Relaxed surfaces of P2S7 (P21/c)

Miller indices refer to the conventional cell with roughly a = 6.6 Å, b = 11.2 Å, c = 12.9 Å, beta = 94.1°. A slab's termination, or an adsorbate's site, needn't be the most stable one. Unless it was free, the lattice is the bulk crystal's, which may come from another functional.

A (010) slab (8 P and 28 S atoms), relaxed in r2SCAN+rVV10:
36
Lattice="6.5057 0 0 0.8021 12.6144 0 0 0 22.8732" pbc="T T F"
S 5.563 8.369 6.829
S 3.687 1.448 7.011
S 2.386 7.672 7.405
S 0.359 2.18 7.542
S 1.73 11.261 7.785
P 6.868 7.618 8.021
P 2.379 2.239 8.173
S 6.369 5.594 8.356
S 2.878 4.266 8.466
S 3.298 10.595 8.921
S 6.768 11.879 9.08
P 2.786 8.578 9.283
P 6.458 1.283 9.423
S 1.335 4.952 9.633
S 0.759 8.524 9.908
S 1.958 1.37 10.079
S 4.102 7.804 10.452
S 5.112 2.022 10.589
S 2.196 10.593 12.284
S 3.206 4.81 12.421
S 5.35 11.245 12.794
S 6.549 4.091 12.965
S 5.973 7.663 13.24
P 0.85 11.331 13.45
P 4.521 4.036 13.59
S 0.54 0.735 13.793
S 4.01 2.02 13.952
S 4.43 8.348 14.408
S 0.939 7.02 14.517
P 4.929 10.375 14.701
P 0.44 4.997 14.852
S 5.578 1.353 15.088
S 6.949 10.434 15.332
S 4.922 4.943 15.468
S 3.621 11.167 15.862
S 1.744 4.245 16.044

A (010) slab with CO added as an adsorbate (1 C, 1 O, 8 P and 28 S atoms), relaxed in r2SCAN+rVV10 with the first 18 atoms held:
38
Lattice="6.5057 0 0 0.8021 12.6144 0 0 0 22.8732" pbc="T T F"
S 5.563 8.369 5.579
S 3.687 1.448 5.761
S 2.386 7.672 6.155
S 0.359 2.18 6.292
S 1.73 11.261 6.535
P 6.868 7.618 6.771
P 2.379 2.239 6.923
S 6.369 5.594 7.106
S 2.878 4.266 7.216
S 3.298 10.595 7.671
S 6.768 11.879 7.83
P 2.786 8.578 8.033
P 6.458 1.283 8.173
S 1.335 4.952 8.383
S 0.759 8.524 8.658
S 1.958 1.37 8.829
S 4.102 7.804 9.202
S 5.112 2.022 9.339
S 2.219 10.61 11.028
S 3.259 4.771 11.159
S 5.377 11.253 11.545
S 6.6 4.052 11.71
S 6.017 7.646 11.91
P 0.875 11.327 12.211
P 4.573 4.015 12.341
S 0.573 0.721 12.589
S 4.053 2.008 12.745
S 4.467 8.307 13.082
S 0.991 7.024 13.188
P 4.953 10.326 13.421
P 0.495 5.011 13.568
S 5.618 1.345 13.891
S 6.964 10.396 14.073
S 4.984 4.956 14.201
S 3.625 11.064 14.597
S 1.81 4.31 14.779
C 1.964 1.207 16.139
O 2.964 1.55 16.53

A (010) slab with CO added as an adsorbate (1 C, 1 O, 8 P and 28 S atoms), relaxed in r2SCAN+rVV10 with the first 18 atoms held:
38
Lattice="6.5057 0 0 0.8021 12.6144 0 0 0 22.8732" pbc="T T F"
S 5.563 8.369 5.579
S 3.687 1.448 5.761
S 2.386 7.672 6.155
S 0.359 2.18 6.292
S 1.73 11.261 6.535
P 6.868 7.618 6.771
P 2.379 2.239 6.923
S 6.369 5.594 7.106
S 2.878 4.266 7.216
S 3.298 10.595 7.671
S 6.768 11.879 7.83
P 2.786 8.578 8.033
P 6.458 1.283 8.173
S 1.335 4.952 8.383
S 0.759 8.524 8.658
S 1.958 1.37 8.829
S 4.102 7.804 9.202
S 5.112 2.022 9.339
S 2.233 10.511 11.069
S 3.256 4.821 11.277
S 6.636 4.091 11.607
S 5.389 11.214 11.585
S 5.973 7.65 11.953
P 0.897 11.283 12.223
P 4.667 4.057 12.349
S 0.614 0.689 12.518
S 4.12 2.049 12.713
S 1.043 7.023 13.099
S 4.497 8.31 13.217
P 0.729 4.936 13.489
P 4.981 10.341 13.491
S 5.692 1.358 13.834
S 7.001 10.423 14.119
S 5.182 4.906 14.191
S 3.671 11.127 14.66
S 2.244 1.775 15.989
C 1.432 3.015 16.473
O 0.828 3.939 16.826
